Relaxed point defects in ZrScC (F-43m)

Each is one defect in a periodic cell, named by the atoms that it adds and removes. Nearby atoms may have rearranged, and its site needn't be the most stable one. Unless it was free, the lattice is the bulk crystal's, which may come from another functional.

One C vacancy (C15Sc16Zr16), relaxed in r2SCAN:
47
Lattice="0 9.4219 0 -9.4219 0 0 0 0 9.4219" pbc="T T T"
Zr -8.305 1.117 1.117
Zr -5.826 3.596 1.117
Zr -3.582 5.84 1.116
Sc -3.451 1.235 1.235
C -1.146 1.154 1.154
C -3.555 3.551 1.155
C -5.871 5.867 1.155
Sc -8.187 5.971 1.235
C -8.268 8.276 1.154
Zr -1.122 8.3 1.162
Sc -1.254 3.458 1.252
Sc -5.964 8.168 1.252
Sc -1.254 1.252 3.458
Sc -3.463 3.456 3.456
Sc -5.966 5.958 3.456
Sc -8.17 8.168 3.458
Zr -5.826 1.117 3.596
C -3.555 1.155 3.551
Zr -8.305 3.596 3.596
C -1.158 3.556 3.556
Zr -1.123 5.839 3.596
C -8.267 5.867 3.551
C -5.866 8.264 3.556
Zr -3.583 8.299 3.596
Zr -3.582 1.116 5.84
Zr -1.123 3.596 5.839
Zr -8.306 5.84 5.84
Zr -5.826 8.299 5.839
C -5.871 1.155 5.867
C -8.267 3.551 5.867
C -1.156 5.89 5.89
Sc -1.246 8.175 5.881
C -3.532 8.266 5.89
Sc -8.187 1.235 5.971
Sc -5.966 3.456 5.958
Sc -3.458 5.964 5.964
Sc -5.964 1.252 8.168
Sc -8.17 3.458 8.168
Sc -1.246 5.881 8.175
Sc -3.54 8.175 8.175
C -8.268 1.154 8.276
Zr -1.122 1.162 8.3
C -5.866 3.556 8.264
Zr -3.583 3.596 8.299
Zr -5.826 5.839 8.299
C -3.532 5.89 8.266
Zr -8.26 8.3 8.3
